Relaxed structures from a DFT study of interstitial C at the Σ5 (310)[001] symmetric tilt grain boundary in CsCl-type NiAl

They can include metastable forms and reference structures, such as a clean host or a free molecule. Learned potentials proposed many of the starting structures, and made any amorphous part.

A periodic cell (Al84CNi84), relaxed in r2SCAN with the first 24 atoms held:
169
Lattice="8.5913 0 0 0 9.056 0 0 0 26.1439" pbc="T T T"
Ni 0 1.01 0
Ni 2.864 1.01 0
Ni 5.728 1.01 0
Al 1.432 5.395 0
Al 4.296 5.395 0
Al 7.159 5.395 0
Ni 0 7.196 1.179
Ni 2.864 7.196 1.179
Ni 5.728 7.196 1.179
Al 1.432 2.71 1.275
Al 4.296 2.71 1.275
Al 7.159 2.71 1.275
Al 1.432 0.002 1.853
Al 4.296 0.002 1.853
Al 7.159 0.002 1.853
Al 1.432 0.002 24.291
Al 4.296 0.002 24.291
Al 7.159 0.002 24.291
Al 1.432 2.71 24.869
Al 4.296 2.71 24.869
Al 7.159 2.71 24.869
Ni 0 7.196 24.965
Ni 2.864 7.196 24.965
Ni 5.728 7.196 24.965
Ni 0.001 4.571 2.003
Ni 2.863 4.571 2.003
Ni 5.727 4.57 2.005
Al 1.432 6.338 2.912
Al 4.296 6.338 2.911
Al 7.16 6.338 2.911
Ni 0.001 1.767 2.96
Ni 2.864 1.768 2.961
Ni 5.728 1.767 2.961
Ni 0.002 8.17 3.735
Ni 2.864 8.17 3.735
Ni 5.729 8.17 3.733
Al 1.433 3.621 3.844
Al 4.296 3.62 3.844
Al 7.161 3.62 3.844
Al 1.433 0.889 4.726
Al 4.296 0.889 4.724
Al 7.16 0.889 4.724
Ni 0.001 5.436 4.726
Ni 2.865 5.435 4.726
Ni 5.729 5.434 4.721
Al 1.433 7.257 5.584
Al 4.299 7.258 5.582
Al 7.159 7.257 5.582
Ni 0.001 2.695 5.662
Ni 2.866 2.695 5.662
Ni 5.729 2.693 5.662
Al 1.433 4.516 6.53
Al 4.301 4.516 6.528
Al 7.157 4.516 6.529
Ni 2.869 9.047 6.51
Ni 5.729 9.049 6.51
Ni 8.589 9.047 6.509
Ni 2.871 6.342 7.39
Ni 5.729 6.342 7.388
Ni 8.587 6.342 7.389
Al 1.434 1.782 7.458
Al 4.3 1.783 7.458
Al 7.159 1.783 7.458
Ni 2.877 3.602 8.336
Ni 5.729 3.594 8.348
Ni 8.582 3.603 8.336
Al 1.434 8.154 8.296
Al 4.306 8.156 8.31
Al 7.155 8.156 8.31
Al 1.435 5.413 9.208
Al 4.304 5.411 9.219
Al 7.157 5.41 9.219
Ni 2.88 0.884 9.295
Ni 5.73 0.889 9.304
Ni 8.579 0.883 9.295
Al 1.434 2.717 10.117
Ni 2.878 7.254 10.062
Ni 5.731 7.262 10.083
Ni 8.584 7.254 10.062
Al 4.293 2.701 10.168
Al 7.168 2.701 10.169
Al 1.435 8.993 11.036
Ni 0.006 4.472 11.073
Ni 2.864 4.471 11.072
Ni 5.731 4.473 11.076
Al 4.317 9.037 11.156
Al 7.145 9.036 11.157
Al 1.435 6.357 11.787
Al 4.293 6.357 11.799
Al 7.17 6.357 11.799
Ni 0.091 1.78 11.895
Ni 2.779 1.782 11.894
Ni 5.731 1.833 11.887
C 1.436 0.776 13.073
Al 4.283 3.607 13.073
Al 7.181 3.607 13.073
Al 1.436 3.74 13.073
Ni 5.732 8.063 13.072
Ni 0.095 8.207 13.074
Ni 2.78 8.209 13.073
Ni 0.094 1.783 14.254
Ni 2.779 1.783 14.253
Ni 5.733 1.834 14.261
Al 4.294 6.358 14.348
Al 7.172 6.358 14.347
Al 1.438 6.358 14.359
Al 4.318 9.037 14.989
Al 7.146 9.037 14.989
Ni 0.008 4.473 15.075
Ni 2.865 4.471 15.074
Ni 5.732 4.474 15.071
Al 1.436 8.993 15.11
Al 1.436 2.718 16.03
Al 4.294 2.701 15.979
Al 7.17 2.701 15.979
Ni 2.879 7.255 16.085
Ni 5.733 7.262 16.064
Ni 8.585 7.254 16.085
Ni 5.731 0.889 16.843
Ni 2.882 0.883 16.852
Ni 8.581 0.883 16.851
Al 1.436 5.415 16.938
Al 4.305 5.412 16.928
Al 7.158 5.412 16.928
Ni 2.879 3.603 17.811
Ni 5.731 3.595 17.799
Ni 8.584 3.604 17.811
Al 1.435 8.154 17.849
Al 4.306 8.156 17.836
Al 7.157 8.156 17.836
Al 1.435 1.782 18.687
Al 4.301 1.783 18.687
Al 7.161 1.783 18.687
Ni 2.872 6.343 18.756
Ni 5.73 6.342 18.759
Ni 8.589 6.342 18.757
Al 1.435 4.517 19.615
Al 4.302 4.518 19.617
Al 7.158 4.518 19.617
Ni 2.87 9.047 19.636
Ni 5.73 9.049 19.635
Ni 8.59 9.047 19.636
Ni 0.002 2.696 20.482
Ni 2.867 2.696 20.482
Ni 5.73 2.694 20.482
Al 1.434 7.257 20.561
Al 4.3 7.257 20.563
Al 7.16 7.257 20.563
Al 1.433 0.89 21.419
Al 4.297 0.89 21.421
Al 7.161 0.89 21.421
Ni 0.001 5.436 21.418
Ni 2.865 5.436 21.418
Ni 5.729 5.434 21.423
Al 1.433 3.622 22.3
Al 4.296 3.621 22.301
Al 7.161 3.621 22.301
Ni 0.001 8.171 22.409
Ni 2.865 8.171 22.409
Ni 5.728 8.171 22.412
Ni 0 1.768 23.182
Ni 2.864 1.768 23.183
Ni 5.728 1.768 23.182
Al 1.433 6.338 23.232
Al 4.296 6.338 23.233
Al 7.16 6.338 23.233
Ni 0.001 4.571 24.142
Ni 2.863 4.572 24.142
Ni 5.728 4.571 24.14

A periodic cell (Al84CNi84), relaxed in r2SCAN with the first 24 atoms held:
169
Lattice="8.5913 0 0 0 9.056 0 0 0 26.1439" pbc="T T T"
Ni 0 1.01 0
Ni 2.864 1.01 0
Ni 5.728 1.01 0
Al 1.432 5.395 0
Al 4.296 5.395 0
Al 7.159 5.395 0
Ni 0 7.196 1.179
Ni 2.864 7.196 1.179
Ni 5.728 7.196 1.179
Al 1.432 2.71 1.275
Al 4.296 2.71 1.275
Al 7.159 2.71 1.275
Al 1.432 0.002 1.853
Al 4.296 0.002 1.853
Al 7.159 0.002 1.853
Al 1.432 0.002 24.291
Al 4.296 0.002 24.291
Al 7.159 0.002 24.291
Al 1.432 2.71 24.869
Al 4.296 2.71 24.869
Al 7.159 2.71 24.869
Ni 0 7.196 24.965
Ni 2.864 7.196 24.965
Ni 5.728 7.196 24.965
Ni 0 4.572 2.006
Ni 2.865 4.572 2.008
Ni 5.728 4.572 2.009
Al 1.432 6.34 2.916
Al 4.296 6.341 2.916
Al 7.16 6.341 2.916
Ni 0 1.768 2.967
Ni 2.865 1.768 2.968
Ni 5.727 1.768 2.969
Ni 0.001 8.174 3.74
Ni 2.865 8.172 3.739
Ni 5.729 8.173 3.739
Al 1.433 3.623 3.85
Al 7.16 3.623 3.85
Al 4.296 3.623 3.852
Al 1.435 0.891 4.736
Al 4.296 0.892 4.739
Al 7.158 0.891 4.737
Ni 0.002 5.438 4.728
Ni 2.862 5.441 4.728
Ni 5.731 5.441 4.729
Al 1.431 7.264 5.596
Al 4.296 7.264 5.595
Al 7.163 7.264 5.596
Ni 0.001 2.694 5.662
Ni 2.863 2.7 5.676
Ni 5.732 2.701 5.676
Ni 0.001 0.006 6.53
Ni 2.866 -0.001 6.534
Ni 5.728 0 6.534
Al 1.427 4.525 6.543
Al 4.297 4.53 6.536
Al 7.168 4.526 6.543
Ni 0.002 6.355 7.412
Ni 2.861 6.355 7.403
Ni 5.734 6.356 7.402
Al 1.433 1.796 7.479
Al 4.297 1.789 7.476
Al 7.163 1.796 7.48
Ni 2.864 3.617 8.344
Ni 5.731 3.617 8.344
Al 1.437 8.169 8.328
Al 4.298 8.161 8.335
Al 7.159 8.169 8.328
Ni 0.002 3.616 8.378
Al 1.428 5.431 9.239
Al 4.298 5.435 9.216
Al 7.169 5.431 9.239
Ni 0.002 0.898 9.32
Ni 2.868 0.881 9.333
Ni 5.727 0.88 9.334
Al 4.298 2.712 10.141
Ni 0.003 7.316 10.093
Ni 2.862 7.275 10.109
Ni 5.736 7.275 10.108
Al 1.437 2.717 10.17
Al 7.159 2.717 10.17
Ni 2.889 4.487 11.063
Ni 5.708 4.487 11.062
Al 1.446 0.004 11.191
Al 7.151 0.005 11.192
Ni 0.003 4.465 11.167
Al 4.298 9.038 11.207
Al 4.299 6.341 11.803
Al 1.416 6.371 11.807
Al 7.181 6.37 11.806
Ni 0.003 1.826 11.895
Ni 2.894 1.854 11.889
Ni 5.702 1.855 11.89
Al 1.454 3.584 13.072
Al 7.145 3.584 13.073
Al 4.3 3.69 13.073
C 0.003 5.34 13.073
Ni 2.849 8.026 13.072
Ni 5.749 8.026 13.072
Ni 0.003 8.295 13.073
Ni 0.004 1.826 14.251
Ni 2.897 1.855 14.258
Ni 5.703 1.856 14.258
Al 4.3 6.342 14.343
Al 1.418 6.371 14.338
Al 7.182 6.371 14.338
Al 4.3 9.038 14.938
Al 1.447 0.005 14.954
Al 7.152 0.005 14.953
Ni 0.005 4.466 14.977
Ni 2.89 4.487 15.082
Ni 5.71 4.488 15.084
Al 1.438 2.718 15.976
Al 4.299 2.714 16.006
Al 7.161 2.718 15.976
Ni 2.862 7.275 16.038
Ni 5.737 7.274 16.038
Ni 0.004 7.316 16.053
Ni 0.003 0.898 16.827
Ni 2.87 0.881 16.812
Ni 5.729 0.881 16.812
Al 1.429 5.43 16.906
Al 4.299 5.436 16.929
Al 7.17 5.43 16.906
Ni 0.004 3.617 17.767
Ni 2.865 3.619 17.802
Ni 5.732 3.619 17.802
Al 1.438 8.17 17.817
Al 4.299 8.161 17.809
Al 7.159 8.17 17.817
Al 1.433 1.797 18.666
Al 4.299 1.79 18.669
Al 7.163 1.797 18.666
Ni 0.002 6.355 18.732
Ni 2.861 6.355 18.743
Ni 5.735 6.355 18.742
Ni 0.002 0.007 19.613
Ni 2.866 0 19.61
Ni 5.729 0 19.61
Al 1.427 4.526 19.602
Al 4.298 4.53 19.609
Al 7.168 4.525 19.602
Ni 0.002 2.695 20.483
Ni 2.863 2.702 20.469
Ni 5.732 2.702 20.469
Al 1.431 7.265 20.549
Al 4.298 7.265 20.549
Al 7.163 7.265 20.549
Al 1.435 0.891 21.408
Al 4.297 0.893 21.405
Al 7.159 0.891 21.407
Ni 0.001 5.439 21.417
Ni 2.862 5.441 21.415
Ni 5.732 5.441 21.416
Al 1.433 3.623 22.294
Al 4.297 3.624 22.292
Al 7.16 3.623 22.294
Ni 0.001 8.174 22.404
Ni 2.865 8.174 22.405
Ni 5.728 8.173 22.405
Ni 0 1.768 23.176
Ni 2.865 1.77 23.174
Ni 5.727 1.77 23.174
Al 1.432 6.342 23.229
Al 4.296 6.341 23.228
Al 7.16 6.341 23.229
Ni 0.001 4.572 24.137
Ni 2.864 4.572 24.136
Ni 5.728 4.572 24.137

A periodic cell (Al84CNi84), relaxed in r2SCAN with the first 24 atoms held:
169
Lattice="8.5913 0 0 0 9.056 0 0 0 26.1439" pbc="T T T"
Ni 0 1.01 0
Ni 2.864 1.01 0
Ni 5.728 1.01 0
Al 1.432 5.395 0
Al 4.296 5.395 0
Al 7.159 5.395 0
Ni 0 7.196 1.179
Ni 2.864 7.196 1.179
Ni 5.728 7.196 1.179
Al 1.432 2.71 1.275
Al 4.296 2.71 1.275
Al 7.159 2.71 1.275
Al 1.432 0.002 1.853
Al 4.296 0.002 1.853
Al 7.159 0.002 1.853
Al 1.432 0.002 24.291
Al 4.296 0.002 24.291
Al 7.159 0.002 24.291
Al 1.432 2.71 24.869
Al 4.296 2.71 24.869
Al 7.159 2.71 24.869
Ni 0 7.196 24.965
Ni 2.864 7.196 24.965
Ni 5.728 7.196 24.965
Ni -0.001 4.57 2.008
Ni 2.864 4.569 2.008
Ni 5.728 4.569 2.008
Al 1.432 6.339 2.91
Al 4.296 6.34 2.91
Al 7.16 6.339 2.91
Ni 0 1.766 2.968
Ni 2.865 1.766 2.968
Ni 5.726 1.765 2.969
Ni 0.001 8.173 3.738
Ni 2.866 8.172 3.733
Ni 5.727 8.172 3.734
Al 1.433 3.617 3.851
Al 4.296 3.616 3.851
Al 7.16 3.617 3.851
Al 1.435 0.889 4.736
Al 4.296 0.886 4.74
Al 7.157 0.889 4.736
Ni 0.001 5.439 4.721
Ni 2.865 5.44 4.716
Ni 5.728 5.44 4.716
Al 1.437 7.263 5.583
Al 4.296 7.265 5.585
Al 7.157 7.262 5.583
Ni 0.001 2.688 5.679
Ni 2.865 2.689 5.68
Ni 5.729 2.689 5.68
Al 1.435 4.524 6.525
Al 4.297 4.529 6.522
Al 7.159 4.524 6.525
Ni 0.001 9.04 6.517
Ni 2.86 9.046 6.539
Ni 5.733 9.047 6.539
Ni 0.001 6.358 7.378
Ni 2.864 6.359 7.387
Ni 5.729 6.359 7.386
Al 1.429 1.772 7.484
Al 4.297 1.775 7.48
Al 7.165 1.772 7.485
Ni 0.001 3.612 8.321
Ni 2.874 3.616 8.325
Ni 5.72 3.615 8.326
Al 1.425 8.156 8.341
Al 4.298 8.155 8.336
Al 7.17 8.156 8.341
Al 1.439 5.433 9.201
Al 4.298 5.438 9.208
Al 7.157 5.433 9.201
Ni 2.865 0.862 9.348
Ni 5.728 0.862 9.348
Ni 0.002 0.86 9.385
Al 1.455 2.718 10.112
Al 4.298 2.7 10.134
Al 7.14 2.718 10.112
Ni 0.003 7.261 10.133
Ni 2.87 7.288 10.121
Ni 5.727 7.288 10.121
Ni 0.002 4.462 11.009
Ni 2.885 4.468 11.045
Ni 5.711 4.468 11.045
Al 1.43 9.045 11.25
Al 7.165 9.045 11.249
Al 4.298 9.053 11.254
Al 1.457 6.287 11.79
Al 4.298 6.322 11.799
Al 7.14 6.287 11.79
Ni 2.868 1.879 11.882
Ni 5.726 1.879 11.882
Ni 0.002 1.993 11.883
C 0.004 0.586 13.074
Al 1.455 3.707 13.073
Al 4.3 3.655 13.073
Al 7.143 3.706 13.073
Ni 0.002 7.812 13.072
Ni 2.885 7.999 13.071
Ni 5.716 8 13.071
Ni 2.87 1.88 14.266
Ni 5.729 1.879 14.266
Ni 0.004 1.993 14.263
Al 4.3 6.323 14.347
Al 1.458 6.288 14.356
Al 7.142 6.287 14.356
Al 1.432 9.044 14.896
Al 7.167 9.044 14.896
Al 4.3 9.053 14.89
Ni 0.004 4.462 15.138
Ni 2.886 4.468 15.101
Ni 5.713 4.469 15.102
Al 1.456 2.718 16.035
Al 4.3 2.701 16.013
Al 7.142 2.719 16.035
Ni 0.004 7.26 16.014
Ni 2.871 7.288 16.026
Ni 5.728 7.287 16.026
Ni 0.003 0.861 16.76
Ni 2.868 0.862 16.799
Ni 5.73 0.861 16.798
Al 1.44 5.434 16.945
Al 4.299 5.438 16.938
Al 7.158 5.434 16.945
Ni 0.004 3.613 17.825
Ni 2.875 3.616 17.821
Ni 5.722 3.616 17.821
Al 1.425 8.155 17.803
Al 4.299 8.154 17.81
Al 7.173 8.156 17.804
Al 1.43 1.772 18.66
Al 4.298 1.775 18.665
Al 7.167 1.772 18.66
Ni 0.003 6.358 18.768
Ni 2.865 6.359 18.76
Ni 5.731 6.359 18.76
Al 1.436 4.525 19.62
Al 4.298 4.53 19.623
Al 7.16 4.525 19.62
Ni 0.002 9.041 19.629
Ni 2.862 9.047 19.606
Ni 5.734 9.047 19.605
Ni 0.002 2.689 20.465
Ni 2.865 2.69 20.464
Ni 5.73 2.69 20.463
Al 1.437 7.263 20.562
Al 4.298 7.266 20.559
Al 7.158 7.263 20.562
Al 1.436 0.889 21.408
Al 4.297 0.887 21.404
Al 7.158 0.889 21.408
Ni 0.001 5.44 21.423
Ni 2.866 5.44 21.427
Ni 5.728 5.44 21.427
Al 1.433 3.618 22.293
Al 4.297 3.617 22.293
Al 7.16 3.618 22.293
Ni 0.001 8.174 22.406
Ni 2.866 8.173 22.411
Ni 5.728 8.173 22.411
Ni 0 1.768 23.175
Ni 2.865 1.767 23.174
Ni 5.727 1.767 23.174
Al 1.432 6.34 23.234
Al 4.296 6.34 23.234
Al 7.16 6.339 23.234
Ni 0.001 4.57 24.136
Ni 2.864 4.57 24.136
Ni 5.727 4.57 24.135

A periodic cell (Al84CNi84), relaxed in r2SCAN with the first 24 atoms held:
169
Lattice="8.5913 0 0 0 9.056 0 0 0 26.1439" pbc="T T T"
Ni 0 1.01 0
Ni 2.864 1.01 0
Ni 5.728 1.01 0
Al 1.432 5.395 0
Al 4.296 5.395 0
Al 7.159 5.395 0
Ni 0 7.196 1.179
Ni 2.864 7.196 1.179
Ni 5.728 7.196 1.179
Al 1.432 2.71 1.275
Al 4.296 2.71 1.275
Al 7.159 2.71 1.275
Al 1.432 0.002 1.853
Al 4.296 0.002 1.853
Al 7.159 0.002 1.853
Al 1.432 0.002 24.291
Al 4.296 0.002 24.291
Al 7.159 0.002 24.291
Al 1.432 2.71 24.869
Al 4.296 2.71 24.869
Al 7.159 2.71 24.869
Ni 0 7.196 24.965
Ni 2.864 7.196 24.965
Ni 5.728 7.196 24.965
Ni 2.864 4.57 2.005
Ni 5.727 4.569 2.005
Ni 8.59 4.57 2.005
Al 1.432 6.336 2.91
Al 4.296 6.336 2.911
Al 7.159 6.336 2.911
Ni -0.001 1.767 2.959
Ni 2.864 1.767 2.959
Ni 5.728 1.769 2.961
Ni 0 8.17 3.728
Ni 2.865 8.17 3.728
Ni 5.728 8.171 3.729
Al 1.433 3.619 3.844
Al 4.296 3.619 3.847
Al 7.161 3.618 3.847
Al 1.433 0.887 4.719
Al 4.297 0.888 4.723
Al 7.16 0.887 4.723
Ni 0 5.434 4.729
Ni 2.866 5.434 4.728
Ni 5.729 5.433 4.726
Al 1.433 7.259 5.572
Al 4.3 7.261 5.575
Al 7.158 7.261 5.575
Ni 0.006 2.685 5.664
Ni 2.861 2.685 5.664
Ni 5.729 2.689 5.665
Al 1.434 4.509 6.526
Al 4.295 4.51 6.529
Al 7.163 4.51 6.529
Ni 0.007 9.048 6.506
Ni 2.86 9.048 6.505
Ni 5.729 9.054 6.512
Ni 0.002 6.347 7.369
Ni 2.866 6.347 7.369
Ni 5.73 6.344 7.379
Al 1.434 1.774 7.473
Al 4.283 1.777 7.462
Al 7.176 1.777 7.462
Ni 0.012 3.592 8.347
Ni 2.856 3.592 8.347
Ni 5.729 3.586 8.332
Al 1.435 8.15 8.305
Al 4.289 8.161 8.295
Al 7.171 8.162 8.295
Al 1.435 5.409 9.187
Al 4.3 5.409 9.196
Al 7.16 5.41 9.196
Ni 0.037 0.859 9.342
Ni 2.83 0.859 9.342
Ni 5.73 0.893 9.272
Ni 0.005 7.238 10.04
Ni 2.866 7.238 10.041
Ni 5.731 7.257 10.019
Al 4.297 2.704 10.14
Al 7.163 2.704 10.14
Al 1.435 2.711 10.189
Al 4.34 0.003 11.099
Al 7.121 0.003 11.099
Ni 2.893 4.502 11.071
Ni 5.731 4.472 11.053
Ni 8.568 4.502 11.07
Al 1.435 9.001 11.324
Al 1.435 6.284 11.757
Al 4.339 6.368 11.782
Al 7.123 6.368 11.781
Ni 2.902 1.85 11.886
Ni 8.558 1.85 11.885
Ni 5.731 1.863 11.889
Al 1.436 3.599 13.073
Al 4.299 3.674 13.073
Al 7.164 3.675 13.073
C 1.436 7.776 13.071
Ni 5.732 8.128 13.072
Ni 3.26 8.271 13.073
Ni 8.203 8.274 13.074
Ni 2.903 1.852 14.262
Ni 5.732 1.865 14.26
Ni 8.559 1.852 14.262
Al 1.437 6.285 14.387
Al 4.34 6.368 14.364
Al 7.124 6.368 14.364
Al 1.437 9.003 14.819
Al 4.34 0.004 15.046
Al 7.122 0.004 15.047
Ni 2.894 4.503 15.076
Ni 5.731 4.473 15.095
Ni 8.568 4.503 15.076
Al 1.435 2.713 15.959
Al 4.298 2.705 16.007
Al 7.165 2.705 16.007
Ni 0.006 7.238 16.104
Ni 2.867 7.238 16.105
Ni 5.731 7.257 16.128
Ni 0.039 0.859 16.804
Ni 2.831 0.86 16.804
Ni 5.731 0.893 16.874
Al 4.301 5.411 16.95
Al 7.161 5.411 16.95
Al 1.435 5.41 16.959
Ni 0.013 3.594 17.8
Ni 2.857 3.594 17.8
Ni 5.731 3.588 17.815
Al 1.435 8.149 17.84
Al 4.29 8.162 17.85
Al 7.172 8.162 17.85
Al 1.435 1.775 18.673
Al 4.284 1.778 18.683
Al 7.177 1.778 18.683
Ni 0.003 6.348 18.776
Ni 2.866 6.347 18.776
Ni 5.73 6.345 18.766
Al 1.434 4.51 19.62
Al 4.296 4.512 19.617
Al 7.164 4.511 19.617
Ni 0.008 9.049 19.64
Ni 2.86 9.049 19.64
Ni 5.73 9.055 19.633
Ni 0.006 2.686 20.479
Ni 2.862 2.686 20.479
Ni 5.729 2.691 20.479
Al 1.434 7.259 20.573
Al 4.3 7.261 20.57
Al 7.159 7.261 20.57
Al 1.433 0.888 21.425
Al 4.297 0.889 21.421
Al 7.16 0.889 21.421
Ni 0 5.434 21.417
Ni 2.866 5.434 21.416
Ni 5.729 5.434 21.418
Al 1.433 3.62 22.3
Al 4.296 3.619 22.298
Al 7.161 3.619 22.298
Ni 0 8.171 22.416
Ni 2.865 8.171 22.416
Ni 5.728 8.172 22.414
Ni -0.001 1.768 23.184
Ni 2.865 1.768 23.184
Ni 5.728 1.77 23.183
Al 1.432 6.336 23.234
Al 4.297 6.337 23.233
Al 7.159 6.337 23.233
Ni 0 4.57 24.14
Ni 2.865 4.57 24.14
Ni 5.728 4.569 24.139

A periodic cell (Al84CNi84), relaxed in r2SCAN with the first 24 atoms held:
169
Lattice="8.5913 0 0 0 9.056 0 0 0 26.1439" pbc="T T T"
Ni 0 1.01 0
Ni 2.864 1.01 0
Ni 5.728 1.01 0
Al 1.432 5.395 0
Al 4.296 5.395 0
Al 7.159 5.395 0
Ni 0 7.196 1.179
Ni 2.864 7.196 1.179
Ni 5.728 7.196 1.179
Al 1.432 2.71 1.275
Al 4.296 2.71 1.275
Al 7.159 2.71 1.275
Al 1.432 0.002 1.853
Al 4.296 0.002 1.853
Al 7.159 0.002 1.853
Al 1.432 0.002 24.291
Al 4.296 0.002 24.291
Al 7.159 0.002 24.291
Al 1.432 2.71 24.869
Al 4.296 2.71 24.869
Al 7.159 2.71 24.869
Ni 0 7.196 24.965
Ni 2.864 7.196 24.965
Ni 5.728 7.196 24.965
Ni 0 4.574 1.999
Ni 2.865 4.575 1.999
Ni 5.728 4.576 2.004
Al 1.432 6.344 2.91
Al 4.296 6.344 2.913
Al 7.16 6.344 2.913
Ni 2.865 1.776 2.968
Ni 5.728 1.774 2.965
Ni 8.589 1.776 2.968
Ni 0.002 8.174 3.736
Ni 2.864 8.174 3.736
Ni 5.728 8.176 3.738
Al 1.433 3.632 3.839
Al 4.298 3.633 3.843
Al 7.159 3.633 3.843
Al 1.433 0.897 4.722
Al 4.297 0.897 4.727
Al 7.159 0.897 4.727
Ni 0.008 5.447 4.722
Ni 2.858 5.448 4.722
Ni 5.729 5.454 4.724
Al 1.433 7.268 5.593
Al 4.286 7.271 5.59
Al 7.172 7.271 5.59
Ni 0.005 2.708 5.652
Ni 2.862 2.708 5.652
Ni 5.73 2.71 5.662
Ni 0.014 0.015 6.512
Ni 2.852 0.016 6.513
Ni 5.729 0.007 6.516
Al 1.434 4.531 6.541
Al 4.288 4.543 6.524
Al 7.17 4.543 6.524
Ni 0.025 6.358 7.426
Ni 2.843 6.357 7.426
Ni 5.729 6.377 7.376
Al 1.434 1.82 7.468
Al 4.291 1.8 7.451
Al 7.168 1.8 7.452
Ni 0.004 3.627 8.344
Ni 2.864 3.627 8.345
Ni 5.729 3.631 8.295
Al 1.435 8.199 8.323
Al 4.279 8.188 8.302
Al 7.181 8.188 8.303
Al 4.324 5.48 9.198
Al 7.135 5.48 9.197
Ni 0.024 0.937 9.333
Ni 2.844 0.937 9.332
Ni 5.729 0.86 9.29
Al 1.435 5.431 9.315
Al 4.357 2.668 10.097
Al 7.104 2.668 10.097
Ni 0.013 7.381 10.101
Ni 2.858 7.384 10.101
Ni 5.731 7.351 10.053
Al 1.434 2.777 10.216
Ni 3.225 4.441 11.084
Ni 8.237 4.445 11.081
Ni 5.731 4.482 11.08
Al 4.309 0.018 11.212
Al 7.152 0.018 11.212
Al 1.434 0.084 11.25
C 1.435 4.503 11.446
Al 4.349 6.422 11.788
Al 7.112 6.422 11.788
Al 1.436 6.456 11.801
Ni 2.955 1.868 11.899
Ni 5.731 1.859 11.904
Ni 8.506 1.869 11.899
Ni 0 8.015 13.081
Ni 2.871 8.015 13.08
Ni 5.731 8.077 13.112
Al 1.437 3.556 13.233
Al 4.348 3.627 13.163
Al 7.116 3.628 13.162
Ni 2.88 1.793 14.262
Ni 5.732 1.78 14.27
Ni 8.585 1.793 14.262
Al 4.294 6.302 14.349
Al 7.17 6.302 14.349
Al 1.437 6.312 14.375
Al 1.436 9.001 14.965
Al 4.295 8.994 14.977
Al 7.169 8.994 14.977
Ni 0.008 4.447 15.12
Ni 2.865 4.448 15.12
Ni 5.732 4.454 15.133
Al 1.436 2.659 16.012
Al 4.303 2.668 16.006
Al 7.16 2.668 16.006
Ni 0.003 7.24 16.079
Ni 2.87 7.239 16.079
Ni 5.731 7.234 16.06
Ni 0.002 0.845 16.831
Ni 2.869 0.845 16.832
Ni 5.731 0.84 16.836
Al 1.435 5.401 16.955
Al 4.299 5.403 16.953
Al 7.164 5.403 16.953
Ni 0.002 3.58 17.806
Ni 2.868 3.58 17.806
Ni 5.731 3.582 17.813
Al 1.435 8.134 17.833
Al 4.301 8.131 17.834
Al 7.16 8.131 17.833
Al 1.435 1.76 18.681
Al 4.298 1.76 18.68
Al 7.163 1.76 18.68
Ni 0.003 6.331 18.776
Ni 2.866 6.33 18.776
Ni 5.731 6.332 18.774
Al 1.434 4.5 19.62
Al 4.298 4.502 19.621
Al 7.162 4.502 19.621
Ni 0.002 9.031 19.628
Ni 2.866 9.031 19.628
Ni 5.73 9.033 19.627
Ni 0.002 2.677 20.478
Ni 2.866 2.677 20.478
Ni 5.729 2.678 20.474
Al 1.434 7.249 20.57
Al 4.298 7.249 20.569
Al 7.161 7.249 20.569
Al 1.433 0.877 21.417
Al 4.297 0.878 21.417
Al 7.161 0.878 21.417
Ni 0.002 5.426 21.424
Ni 2.865 5.426 21.424
Ni 5.729 5.425 21.427
Al 1.433 3.611 22.298
Al 4.297 3.611 22.298
Al 7.16 3.611 22.298
Ni 0.001 8.165 22.414
Ni 2.865 8.164 22.414
Ni 5.728 8.165 22.414
Ni 0 1.763 23.181
Ni 2.864 1.763 23.181
Ni 5.728 1.762 23.181
Al 1.432 6.333 23.236
Al 4.296 6.333 23.236
Al 7.16 6.333 23.235
Ni 0 4.567 24.137
Ni 2.864 4.567 24.137
Ni 5.728 4.567 24.139
